Relaxed structures from a DFT study of Fe on Zn's site at the intrinsic stacking fault on (111) in ZnTe (F-43m)

They can include metastable forms and reference structures, such as a clean host or a free molecule. Learned potentials proposed many of the starting structures, and made any amorphous part.

A guest at one site (FeTe96Zn95, charge +1, net moment 5 μB), relaxed in r2SCAN:
192
Lattice="12.9704 -7.4884 0 0 14.9769 0 0 0 28.2747" pbc="T T T"
Zn 10.801 -3.739 0
Zn 6.494 3.749 0
Zn 2.162 11.223 0
Te 6.484 -3.745 2.633
Te 10.806 -3.743 2.636
Te 0.007 0.004 2.626
Te 4.318 0.004 2.626
Te 8.647 0.002 2.633
Te 2.162 3.737 2.626
Te 6.489 3.746 2.636
Te 10.811 3.744 2.633
Te -0.001 7.487 2.633
Te 4.325 7.487 2.633
Te 8.648 7.49 2.633
Te 2.162 11.229 2.636
Zn 8.645 -4.992 3.523
Zn 12.966 -4.99 3.52
Zn 6.486 -1.248 3.515
Zn 10.807 -1.246 3.523
Zn 4.329 2.499 3.52
Zn 8.65 2.497 3.523
Zn 2.162 6.241 3.515
Zn 6.487 6.242 3.523
Zn 10.809 6.24 3.515
Zn 0 9.982 3.523
Zn 4.325 9.982 3.523
Zn 2.162 13.723 3.52
Te 8.646 -4.992 6.163
Te 2.162 -1.248 6.159
Te 6.483 -1.246 6.156
Te 10.808 -1.248 6.163
Te 0.001 2.496 6.159
Te 4.323 2.496 6.159
Te 8.648 2.497 6.163
Te 2.162 6.237 6.156
Te 6.487 6.241 6.163
Te 10.812 6.242 6.156
Te 0 9.983 6.163
Te 4.324 9.983 6.163
Zn 10.809 -6.24 7.044
Zn 4.324 -2.497 7.044
Zn 8.645 -2.495 7.043
Zn 2.162 1.248 7.045
Zn 6.486 1.248 7.044
Zn 10.809 1.248 7.048
Zn 0 4.992 7.044
Zn 4.325 4.992 7.044
Zn 8.65 4.994 7.043
Zn 2.162 8.734 7.043
Zn 6.486 8.736 7.048
Zn 0.001 12.48 7.044
Te 10.809 -6.241 9.688
Te 4.324 -2.496 9.688
Te 8.646 -2.496 9.688
Te 2.162 1.248 9.688
Te 6.486 1.248 9.688
Te 10.809 1.248 9.691
Te 0.001 4.992 9.688
Te 4.324 4.992 9.688
Te 8.648 4.993 9.688
Te 2.162 8.735 9.688
Te 6.486 8.736 9.691
Te 0 12.481 9.688
Zn 6.486 -3.744 10.575
Zn 10.809 -3.744 10.572
Zn 0 0 10.574
Zn 4.324 0 10.574
Zn 8.647 0 10.575
Zn 2.162 3.744 10.574
Zn 6.486 3.744 10.572
Zn 10.809 3.745 10.575
Zn 0.001 7.488 10.575
Zn 4.323 7.488 10.575
Zn 8.648 7.488 10.575
Zn 2.162 11.232 10.572
Te 6.486 -3.744 13.233
Te 10.809 -3.745 13.231
Te 0 0 13.232
Te 4.324 0 13.232
Te 8.647 -0.001 13.233
Te 2.162 3.744 13.232
Te 6.485 3.744 13.231
Te 10.808 3.745 13.233
Te 0.001 7.488 13.233
Te 4.323 7.488 13.233
Te 8.647 7.487 13.233
Te 2.162 11.233 13.231
Zn 10.809 -6.24 14.117
Zn 4.323 -2.497 14.118
Zn 8.649 -2.497 14.12
Zn 2.162 1.248 14.115
Zn 6.485 1.248 14.117
Zn 10.809 1.248 14.116
Zn 0 4.992 14.117
Zn 4.324 4.992 14.117
Zn 8.645 4.991 14.12
Zn 2.162 8.738 14.12
Zn 6.485 8.736 14.116
Zn 0 12.48 14.117
Te 4.326 -2.497 16.78
Te 8.652 -2.499 16.781
Te 2.162 1.248 16.778
Te 6.487 1.247 16.78
Te 10.809 1.248 16.776
Te 0.001 4.994 16.779
Te 4.324 4.994 16.78
Te 8.643 4.99 16.782
Te 2.162 8.742 16.782
Te 6.486 8.737 16.776
Te 10.808 8.735 16.78
Te -0.001 12.48 16.78
Zn 0 0 17.649
Zn 4.325 0 17.649
Zn 2.162 3.745 17.649
Zn 6.489 -3.746 17.656
Zn 10.814 -3.747 17.66
Zn 8.65 -0.002 17.656
Zn 6.481 3.741 17.661
Zn 10.806 3.743 17.656
Zn 0.001 7.492 17.656
Zn 4.324 7.492 17.656
Zn 8.644 7.487 17.656
Zn 2.162 11.239 17.66
Te 6.49 -3.747 20.309
Te 10.813 -3.746 20.32
Te 4.331 -0.004 20.31
Te 8.652 -0.003 20.309
Te 6.482 3.742 20.321
Te 10.804 3.741 20.309
Te 2.162 3.752 20.31
Te 0.001 7.494 20.309
Te 4.324 7.494 20.309
Te 8.643 7.485 20.309
Te 12.963 7.484 20.31
Te 2.162 11.237 20.32
Zn 6.497 -1.255 21.184
Zn 2.162 -1.238 21.159
Zn 10.815 -1.245 21.189
Zn 0.009 2.491 21.158
Zn 4.315 2.491 21.159
Zn 8.647 2.49 21.189
Zn 12.966 2.5 21.189
Zn 6.48 6.243 21.189
Zn 10.798 6.234 21.183
Zn 2.162 6.254 21.183
Zn 4.329 9.988 21.189
Zn 8.648 9.978 21.188
Te 8.653 -4.994 23.841
Te 6.492 -1.252 23.837
Te 10.813 -1.252 23.841
Te 8.641 2.494 23.841
Te 2.162 6.248 23.837
Te 6.481 6.236 23.841
Te 10.802 6.236 23.837
Te 0.002 9.99 23.841
Te 4.322 9.99 23.841
Te 2.162 -1.221 23.854
Te 0.023 2.482 23.854
Te 4.3 2.483 23.855
Zn 4.356 -2.505 24.746
Zn 8.656 -2.501 24.737
Fe 2.162 1.248 24.728
Zn 6.509 1.225 24.746
Zn 10.809 1.248 24.735
Zn 0.009 5.024 24.746
Zn 4.315 5.025 24.746
Zn 8.639 4.987 24.737
Zn 12.938 4.984 24.746
Zn 2.162 8.746 24.738
Zn 6.486 8.736 24.735
Zn 10.786 8.713 24.746
Te 2.162 1.249 27.344
Te 10.805 -6.235 27.38
Te 8.645 -2.495 27.377
Te 12.964 -2.495 27.379
Te 10.809 1.248 27.375
Te 6.49 1.253 27.38
Te 4.331 4.993 27.38
Te 8.65 4.994 27.377
Te 2.162 8.734 27.377
Te 6.486 8.737 27.375
Te 0.003 12.475 27.38
Te 4.321 12.475 27.38
Zn 6.492 -3.748 28.271
Zn 4.355 -0.018 28.267
Zn 8.654 -0.003 28.27
Zn 10.803 3.74 28.271
Zn 2.162 3.78 28.267
Zn 0 7.496 28.271
Zn 4.325 7.496 28.271
Zn 8.641 7.486 28.271
Zn 12.941 7.471 28.267

A guest at one site (FeTe96Zn95, charge +1, net moment 5 μB), relaxed in r2SCAN:
192
Lattice="12.9704 -7.4884 0 0 14.9769 0 0 0 28.2747" pbc="T T T"
Te 6.486 -3.744 2.629
Te 10.808 -3.744 2.627
Te 0 0 2.627
Te 4.324 0 2.627
Te 8.648 0 2.629
Te 2.162 3.745 2.627
Te 6.486 3.745 2.627
Te 10.808 3.744 2.629
Te 0 7.489 2.629
Te 4.323 7.489 2.629
Te 8.646 7.488 2.629
Te 2.162 11.232 2.627
Zn 8.648 -4.993 3.505
Zn 2.162 -1.249 3.501
Zn 6.485 -1.248 3.504
Zn 10.81 -1.248 3.506
Zn -0.001 2.497 3.501
Zn 4.325 2.497 3.501
Zn 8.646 2.496 3.506
Zn 2.162 6.241 3.504
Zn 6.484 6.24 3.506
Zn 10.809 6.241 3.504
Zn 0 9.986 3.506
Zn 4.324 9.986 3.506
Te 8.648 -4.994 6.159
Te 12.969 -4.991 6.155
Te 6.486 -1.249 6.157
Te 10.811 -1.248 6.159
Te 4.325 2.497 6.155
Te 8.646 2.495 6.159
Te 2.162 6.242 6.157
Te 6.484 6.24 6.159
Te 10.808 6.24 6.157
Te -0.001 9.986 6.159
Te 4.324 9.986 6.159
Te 2.162 13.727 6.155
Zn 10.81 -6.243 7.031
Zn 4.325 -2.494 7.031
Zn 8.649 -2.497 7.03
Zn 2.162 1.248 7.013
Zn 6.484 1.246 7.031
Zn 10.809 1.248 7.033
Zn 0.003 4.992 7.031
Zn 4.321 4.993 7.031
Zn 8.646 4.992 7.03
Zn 2.162 8.738 7.03
Zn 6.486 8.737 7.033
Zn -0.001 12.483 7.031
Te 10.807 -6.241 9.691
Te 4.324 -2.497 9.691
Te 8.647 -2.496 9.684
Te 2.162 1.248 9.675
Te 6.486 1.248 9.691
Te 10.809 1.248 9.688
Te 0 4.993 9.691
Te 4.324 4.993 9.691
Te 8.647 4.992 9.684
Te 2.162 8.736 9.684
Te 6.485 8.737 9.688
Te -0.001 12.48 9.691
Zn 0.002 0.001 10.54
Zn 4.322 0.001 10.541
Zn 2.162 3.742 10.541
Zn 6.489 -3.745 10.569
Zn 10.806 -3.742 10.564
Zn 8.65 -0.003 10.569
Zn 6.488 3.746 10.564
Zn 10.805 3.743 10.569
Zn 0.001 7.492 10.569
Zn 4.323 7.493 10.569
Zn 8.644 7.486 10.569
Zn 2.162 11.229 10.564
Te 6.482 -3.739 13.231
Te 10.802 -3.741 13.226
Te 0.022 0.012 13.243
Te 4.301 0.013 13.244
Te 8.641 0 13.231
Te 2.162 3.719 13.244
Te 6.491 3.747 13.226
Te 10.812 3.749 13.231
Te 0.003 7.483 13.23
Te 4.32 7.483 13.231
Te 8.653 7.488 13.231
Te 2.162 11.226 13.226
Zn 10.785 -6.217 14.146
Zn 8.64 -2.493 14.139
Zn 12.938 -2.487 14.146
Fe 2.162 1.248 14.124
Zn 10.808 1.248 14.133
Zn 6.509 1.271 14.146
Zn 4.356 5.001 14.146
Zn 8.653 4.996 14.138
Zn 2.162 8.729 14.138
Zn 6.485 8.736 14.133
Zn 0.008 12.448 14.146
Zn 4.315 12.448 14.146
Te 2.162 1.248 16.742
Te 10.804 -6.238 16.786
Te 8.647 -2.497 16.785
Te 12.965 -2.494 16.786
Te 10.808 1.248 16.781
Te 6.49 1.251 16.787
Te 4.328 4.994 16.786
Te 8.646 4.992 16.785
Te 2.162 8.737 16.785
Te 6.485 8.736 16.781
Te 0 12.475 16.787
Te 4.323 12.475 16.786
Zn 6.493 -3.749 17.682
Zn 10.804 -3.742 17.686
Zn 4.353 -0.018 17.679
Zn 8.655 -0.005 17.682
Zn 6.489 3.747 17.687
Zn 10.801 3.739 17.682
Zn 2.161 3.778 17.679
Zn 0 7.497 17.682
Zn 4.323 7.497 17.682
Zn 8.639 7.484 17.682
Zn 12.941 7.472 17.679
Zn 2.161 11.227 17.686
Te 10.806 -3.743 20.32
Te 0.007 0.004 20.31
Te 4.317 0.004 20.31
Te 8.646 0.002 20.317
Te 12.969 -0.002 20.318
Te 2.162 3.736 20.31
Te 6.488 3.746 20.321
Te 10.81 3.743 20.317
Te 4.325 7.487 20.317
Te 8.647 7.49 20.317
Te 2.162 11.229 20.321
Te 6.483 11.232 20.317
Zn 8.645 -4.992 21.207
Zn 12.965 -4.99 21.205
Zn 6.486 -1.249 21.199
Zn 10.807 -1.247 21.207
Zn 4.328 2.499 21.205
Zn 8.649 2.497 21.207
Zn 2.162 6.241 21.199
Zn 6.487 6.242 21.207
Zn 10.808 6.24 21.199
Zn -0.001 9.982 21.207
Zn 4.324 9.982 21.207
Zn 2.162 13.723 21.205
Te 8.646 -4.992 23.847
Te 2.162 -1.248 23.844
Te 6.482 -1.246 23.84
Te 10.808 -1.248 23.847
Te 0.001 2.496 23.844
Te 4.323 2.496 23.844
Te 8.648 2.497 23.847
Te 2.162 6.237 23.841
Te 6.486 6.241 23.847
Te 10.812 6.242 23.84
Te 0 9.983 23.847
Te 4.324 9.983 23.847
Zn 10.808 -6.24 24.729
Zn 4.324 -2.497 24.729
Zn 8.645 -2.495 24.728
Zn 2.162 1.248 24.729
Zn 6.486 1.249 24.729
Zn 10.809 1.248 24.732
Zn 0 4.993 24.729
Zn 4.324 4.993 24.729
Zn 8.65 4.994 24.728
Zn 2.162 8.734 24.728
Zn 6.485 8.737 24.732
Zn 0 12.48 24.729
Te 10.809 -6.24 27.373
Te 4.324 -2.496 27.373
Te 8.645 -2.495 27.373
Te 2.162 1.248 27.373
Te 6.485 1.248 27.373
Te 10.809 1.248 27.376
Te 0 4.992 27.373
Te 4.324 4.992 27.373
Te 8.649 4.993 27.373
Te 2.162 8.735 27.373
Te 6.485 8.737 27.376
Te 0 12.481 27.373
Zn 6.485 -3.744 28.255
Zn 10.808 -3.743 28.252
Zn 0 0 28.253
Zn 4.324 0 28.253
Zn 8.647 0 28.255
Zn 2.162 3.744 28.253
Zn 6.487 3.745 28.252
Zn 10.809 3.744 28.255
Zn 0 7.488 28.255
Zn 4.324 7.488 28.255
Zn 8.647 7.489 28.255
Zn 2.162 11.232 28.252

A guest at one site (FeTe96Zn95, charge +1, net moment 5 μB), relaxed in r2SCAN:
192
Lattice="12.9704 -7.4884 0 0 14.9769 0 0 0 28.2747" pbc="T T T"
Te 6.49 -3.747 2.63
Te 10.809 -3.742 2.628
Te 0 0 2.627
Te 4.325 -0.001 2.628
Te 8.647 0 2.624
Te 2.162 3.746 2.628
Te 6.481 3.742 2.63
Te 10.807 3.743 2.628
Te 0 7.493 2.63
Te 4.324 7.488 2.624
Te 8.645 7.488 2.628
Te 2.164 11.231 2.628
Zn 8.652 -4.995 3.505
Zn 2.163 -1.249 3.493
Zn 6.488 -1.25 3.5
Zn 10.809 -1.245 3.5
Zn 0 2.497 3.493
Zn 4.319 2.493 3.505
Zn 8.644 2.494 3.5
Zn 2.162 6.244 3.5
Zn 6.483 6.239 3.5
Zn 10.808 6.24 3.493
Zn 0 9.99 3.505
Zn 4.327 9.983 3.5
Te 8.651 -4.994 6.167
Te 2.169 -1.252 6.156
Te 6.49 -1.251 6.155
Te 10.809 -1.243 6.155
Te 0 2.504 6.156
Te 4.32 2.494 6.167
Te 8.642 2.493 6.155
Te 2.162 6.246 6.155
Te 6.481 6.237 6.155
Te 10.802 6.236 6.156
Te 0 9.988 6.167
Te 4.328 9.982 6.155
Zn 10.817 -6.245 7.006
Zn 4.335 -2.503 7.029
Zn 8.653 -2.493 7.035
Zn 2.154 1.243 7.006
Zn 6.485 1.242 7.035
Zn 10.804 1.252 7.035
Zn 0.001 5.005 7.029
Zn 4.318 4.995 7.035
Zn 8.636 4.985 7.029
Zn 2.167 8.74 7.035
Zn 6.486 8.73 7.035
Zn 0.001 12.49 7.005
Te 10.833 -6.255 9.7
Te 4.33 -2.5 9.682
Te 8.652 -2.501 9.687
Te 2.137 1.234 9.7
Te 6.479 1.246 9.687
Te 10.811 1.254 9.687
Te 0 5 9.681
Te 4.319 4.988 9.687
Te 8.641 4.988 9.682
Te 2.16 8.742 9.687
Te 6.491 8.735 9.687
Te 0 12.51 9.699
Zn 6.493 -3.749 10.589
Zn 10.818 -3.713 10.596
Fe 0 0 10.586
Zn 4.346 -0.024 10.596
Zn 8.647 0 10.587
Zn 6.478 3.74 10.588
Zn 10.777 3.736 10.597
Zn 2.153 3.775 10.597
Zn 0 7.497 10.588
Zn 4.324 7.488 10.587
Zn 8.624 7.464 10.597
Zn 2.193 11.225 10.596
Te 6.485 -3.744 13.237
Te 10.809 -3.739 13.239
Te 0.001 0 13.201
Te 4.328 -0.003 13.239
Te 8.647 0 13.236
Te 2.162 3.75 13.239
Te 6.486 3.744 13.237
Te 10.804 3.742 13.239
Te 0 7.488 13.236
Te 4.324 7.488 13.236
Te 8.643 7.485 13.239
Te 2.167 11.23 13.238
Zn 10.778 -6.223 14.138
Zn 4.328 -2.499 14.143
Zn 8.639 -2.492 14.14
Zn 10.81 1.239 14.14
Zn 2.194 1.266 14.139
Zn 6.493 1.253 14.14
Zn 0 4.997 14.143
Zn 4.332 4.996 14.14
Zn 8.642 4.99 14.143
Zn 2.161 8.728 14.14
Zn 6.478 8.741 14.14
Zn 0 12.444 14.139
Te 10.813 -6.243 16.778
Te 4.326 -2.497 16.786
Te 8.648 -2.496 16.785
Te 2.158 1.246 16.778
Te 6.485 1.248 16.785
Te 10.809 1.248 16.785
Te 0 4.994 16.786
Te 4.324 4.992 16.785
Te 8.645 4.991 16.786
Te 2.162 8.737 16.785
Te 6.486 8.736 16.785
Te 0 12.485 16.778
Zn 6.488 -3.746 17.678
Zn 10.81 -3.742 17.674
Zn 0 0 17.68
Zn 4.326 -0.002 17.674
Zn 8.647 0 17.678
Zn 2.161 3.747 17.674
Zn 6.483 3.743 17.678
Zn 10.806 3.744 17.674
Zn 0 7.491 17.678
Zn 4.324 7.488 17.678
Zn 8.646 7.486 17.674
Zn 2.165 11.232 17.674
Te 6.485 -3.744 20.316
Te 10.809 -3.746 20.313
Te 0 0 20.316
Te 4.322 0.001 20.313
Te 8.647 0 20.316
Te 2.162 3.742 20.313
Te 6.486 3.744 20.317
Te 10.811 3.745 20.313
Te 0 7.488 20.317
Te 4.324 7.488 20.316
Te 8.649 7.489 20.313
Te 2.16 11.233 20.313
Zn 8.647 -4.992 21.199
Zn 2.163 -1.249 21.2
Zn 6.485 -1.248 21.199
Zn 10.809 -1.249 21.199
Zn 0 2.497 21.2
Zn 4.324 2.496 21.199
Zn 8.648 2.496 21.199
Zn 2.162 6.239 21.199
Zn 6.487 6.241 21.199
Zn 10.808 6.24 21.2
Zn 0 9.984 21.199
Zn 4.323 9.985 21.199
Te 8.647 -4.992 23.843
Te 2.162 -1.248 23.844
Te 6.485 -1.248 23.843
Te 10.809 -1.249 23.843
Te 0 2.496 23.844
Te 4.324 2.496 23.843
Te 8.648 2.497 23.843
Te 2.162 6.24 23.843
Te 6.486 6.241 23.843
Te 10.809 6.24 23.844
Te 0 9.985 23.843
Te 4.323 9.985 23.843
Zn 10.809 -6.24 24.724
Zn 4.324 -2.496 24.725
Zn 8.647 -2.496 24.723
Zn 2.162 1.248 24.724
Zn 6.486 1.248 24.723
Zn 10.809 1.248 24.723
Zn 0 4.993 24.725
Zn 4.324 4.992 24.723
Zn 8.647 4.992 24.725
Zn 2.162 8.736 24.723
Zn 6.485 8.737 24.723
Zn 0 12.481 24.723
Te 10.809 -6.24 27.373
Te 4.325 -2.497 27.375
Te 8.647 -2.496 27.372
Te 2.162 1.248 27.373
Te 6.485 1.248 27.372
Te 10.809 1.248 27.372
Te 0 4.994 27.375
Te 4.324 4.992 27.372
Te 8.646 4.991 27.375
Te 2.162 8.737 27.372
Te 6.486 8.736 27.372
Te 0 12.48 27.373
Zn 10.809 -3.744 28.249
Zn 0 0 28.246
Zn 4.324 0 28.248
Zn 8.647 0 28.247
Zn 2.162 3.744 28.248
Zn 10.809 3.744 28.249
Zn 4.324 7.488 28.247
Zn 8.647 7.488 28.248
Zn 2.162 11.232 28.249
Zn 6.488 -3.746 28.251
Zn 6.483 3.743 28.251
Zn 0 7.491 28.251

A guest at one site (FeTe96Zn95, charge +1, net moment 5 μB), relaxed in r2SCAN:
192
Lattice="12.9704 -7.4884 0 0 14.9769 0 0 0 28.2747" pbc="T T T"
Te 6.484 -3.743 2.628
Te 10.809 -3.745 2.628
Te 0 0 2.628
Te 4.324 0 2.628
Te 8.647 0 2.632
Te 2.162 3.744 2.628
Te 6.487 3.745 2.628
Te 10.809 3.744 2.628
Te 0.001 7.486 2.628
Te 4.324 7.488 2.632
Te 8.647 7.488 2.628
Te 2.162 11.232 2.628
Zn 8.646 -4.992 3.507
Zn 2.162 -1.248 3.508
Zn 6.485 -1.248 3.511
Zn 10.81 -1.249 3.511
Zn 0 2.496 3.508
Zn 4.325 2.497 3.507
Zn 8.648 2.496 3.511
Zn 2.162 6.24 3.511
Zn 6.486 6.24 3.511
Zn 10.809 6.24 3.508
Zn 0 9.983 3.507
Zn 4.324 9.985 3.511
Te 8.646 -4.992 6.156
Te 2.162 -1.248 6.157
Te 6.485 -1.249 6.16
Te 10.81 -1.248 6.16
Te 0 2.496 6.157
Te 4.325 2.497 6.157
Te 8.647 2.496 6.16
Te 2.162 6.24 6.16
Te 6.486 6.24 6.16
Te 10.808 6.24 6.157
Te 0 9.983 6.156
Te 4.324 9.985 6.16
Zn 10.808 -6.24 7.03
Zn 4.323 -2.496 7.036
Zn 8.648 -2.497 7.035
Zn 2.163 1.249 7.03
Zn 6.485 1.247 7.036
Zn 10.809 1.248 7.035
Zn 0.001 4.992 7.036
Zn 4.323 4.992 7.036
Zn 8.648 4.992 7.036
Zn 2.162 8.737 7.035
Zn 6.486 8.736 7.035
Zn 0 12.479 7.03
Te 10.807 -6.24 9.683
Te 4.323 -2.496 9.69
Te 8.648 -2.496 9.688
Te 2.163 1.249 9.684
Te 6.485 1.247 9.689
Te 10.808 1.249 9.688
Te 0 4.992 9.69
Te 4.323 4.992 9.688
Te 8.647 4.992 9.69
Te 2.162 8.737 9.688
Te 6.486 8.736 9.688
Te 0 12.479 9.684
Zn 0 0 10.547
Zn 6.487 -3.745 10.565
Zn 10.809 -3.746 10.565
Zn 4.322 0 10.566
Zn 8.647 0 10.568
Zn 2.162 3.743 10.566
Zn 6.484 3.743 10.565
Zn 10.81 3.745 10.566
Zn 0 7.489 10.565
Zn 4.324 7.488 10.568
Zn 8.648 7.489 10.566
Zn 2.161 11.233 10.566
Te 6.485 -3.745 13.23
Te 10.808 -3.744 13.236
Te 0 0 13.22
Te 4.325 0 13.237
Te 8.647 0 13.233
Te 2.162 3.745 13.237
Te 6.485 3.744 13.23
Te 10.808 3.743 13.237
Te 0 7.488 13.23
Te 4.324 7.488 13.233
Te 8.646 7.488 13.236
Te 2.162 11.231 13.236
Zn 10.811 -6.242 14.09
Zn 4.326 -2.498 14.114
Zn 8.643 -2.495 14.118
Zn 2.16 1.247 14.09
Zn 10.809 1.244 14.118
Zn 6.488 1.25 14.118
Zn 0 4.995 14.114
Zn 4.327 4.993 14.118
Zn 8.644 4.99 14.114
Zn 2.161 8.732 14.118
Zn 6.482 8.739 14.118
Zn 0 12.483 14.09
Te 10.829 -6.252 16.791
Te 4.329 -2.5 16.775
Te 8.65 -2.501 16.778
Te 2.142 1.236 16.792
Te 6.48 1.248 16.778
Te 10.812 1.253 16.778
Te 0 4.999 16.775
Te 4.321 4.987 16.778
Te 8.641 4.988 16.775
Te 2.16 8.741 16.778
Te 6.491 8.736 16.778
Te 0 12.504 16.791
Zn 6.492 -3.748 17.68
Zn 10.817 -3.711 17.688
Fe 0 0 17.66
Zn 4.349 -0.024 17.688
Zn 8.647 0 17.676
Zn 6.479 3.74 17.681
Zn 10.776 3.734 17.688
Zn 2.154 3.778 17.688
Zn 0 7.496 17.681
Zn 4.324 7.488 17.676
Zn 8.622 7.465 17.688
Zn 2.194 11.222 17.688
Te 6.483 -3.743 20.318
Te 10.802 -3.743 20.32
Te 0 0 20.277
Te 4.328 0.005 20.32
Te 8.647 0 20.315
Te 2.17 3.745 20.32
Te 6.489 3.746 20.318
Te 10.812 3.738 20.32
Te 0.001 7.485 20.318
Te 4.324 7.489 20.315
Te 8.644 7.494 20.32
Te 2.16 11.226 20.32
Zn 8.639 -4.987 21.215
Zn 2.191 -1.265 21.204
Zn 6.493 -1.251 21.211
Zn 10.808 -1.241 21.211
Zn 0.001 2.531 21.205
Zn 4.333 2.501 21.215
Zn 8.642 2.492 21.211
Zn 2.164 6.248 21.211
Zn 6.479 6.238 21.211
Zn 10.779 6.223 21.205
Zn 0.001 9.974 21.215
Zn 4.33 9.98 21.211
Te 10.808 -1.25 23.848
Te 2.155 -1.244 23.838
Te 6.485 -1.246 23.848
Te 0.001 2.488 23.838
Te 8.65 2.496 23.848
Te 2.164 6.239 23.848
Te 6.487 6.243 23.848
Te 10.816 6.244 23.839
Te 4.322 9.984 23.848
Te 8.644 -4.99 23.85
Te 4.327 2.498 23.851
Te 0.001 9.981 23.851
Zn 10.804 -6.238 24.733
Zn 4.324 -2.496 24.729
Zn 8.646 -2.494 24.738
Zn 6.488 1.249 24.738
Zn 10.809 1.245 24.738
Zn 2.167 1.251 24.734
Zn 0.001 4.992 24.729
Zn 4.326 4.994 24.738
Zn 8.648 4.992 24.729
Zn 2.163 8.734 24.738
Zn 6.483 8.737 24.738
Zn 0.001 12.476 24.734
Te 10.81 -6.241 27.373
Te 4.32 -2.494 27.37
Te 8.646 -2.496 27.377
Te 2.162 1.248 27.373
Te 6.487 1.249 27.378
Te 10.809 1.246 27.378
Te 0.001 4.988 27.37
Te 4.325 4.993 27.378
Te 8.651 4.994 27.37
Te 2.162 8.735 27.378
Te 6.485 8.737 27.377
Te 0 12.481 27.373
Zn 6.483 -3.743 28.258
Zn 10.809 -3.744 28.258
Zn 0.001 0 28.259
Zn 4.324 0.001 28.259
Zn 8.648 0 28.263
Zn 2.163 3.744 28.258
Zn 6.489 3.746 28.258
Zn 10.809 3.743 28.258
Zn 0.001 7.485 28.258
Zn 4.324 7.488 28.263
Zn 8.647 7.489 28.258
Zn 2.162 11.232 28.259
